Relaxed point defects in Pd3Ti (P63/mmc)

Each is one defect in a periodic cell, named by the atoms that it adds and removes. Nearby atoms may have rearranged, and its site needn't be the most stable one. Unless it was free, the lattice is the bulk crystal's, which may come from another functional.

One Ti vacancy (Pd36Ti11), relaxed in r2SCAN:
47
Lattice="0 -9.5604 0 -8.2796 4.7802 0 13.7993 -23.9011 -8.9536" pbc="T T T"
Pd 9.659 -27.884 -7.834
Pd 8.283 -25.504 -7.835
Ti 11.039 -25.494 -7.844
Pd 4.146 -23.097 -7.835
Pd 6.893 -23.097 -7.833
Pd 9.66 -23.104 -7.834
Pd 5.52 -20.715 -7.834
Ti 8.28 -20.714 -7.825
Pd 11.036 -20.724 -7.833
Pd 4.13 -18.322 -7.835
Pd 6.909 -18.322 -7.833
Ti 5.523 -22.32 -5.617
Pd 8.287 -22.296 -5.587
Pd 1.391 -19.915 -5.592
Pd 4.136 -19.928 -5.592
Pd 6.906 -19.93 -5.587
Ti 2.769 -17.519 -5.617
Pd 5.521 -17.516 -5.593
Ti 8.268 -17.524 -5.617
Pd 1.367 -15.137 -5.587
Pd 4.15 -15.144 -5.593
Pd 6.889 -15.142 -5.593
Pd 2.753 -12.739 -5.592
Pd 2.76 -15.938 -3.358
Pd -1.377 -13.542 -3.358
Pd 1.372 -13.538 -3.352
Pd 4.148 -13.538 -3.363
Ti -2.76 -11.154 -3.42
Pd 0.001 -11.164 -3.363
Ti 2.76 -11.154 -3.358
Pd -1.383 -8.762 -3.358
Pd 1.389 -8.76 -3.352
Pd 4.131 -8.76 -3.363
Pd -2.761 -6.383 -3.352
Ti 0 -6.374 -3.295
Pd -1.386 -10.369 -1.129
Pd 1.384 -10.368 -1.123
Pd -5.512 -7.959 -1.123
Ti -2.748 -7.964 -1.098
Pd -0.001 -7.955 -1.122
Pd -4.151 -5.575 -1.123
Pd -1.369 -5.582 -1.122
Pd 1.37 -5.584 -1.122
Ti -5.529 -3.178 -1.098
Pd -2.767 -3.176 -1.129
Ti -0.003 -3.199 -1.098
Pd -4.126 -0.796 -1.129
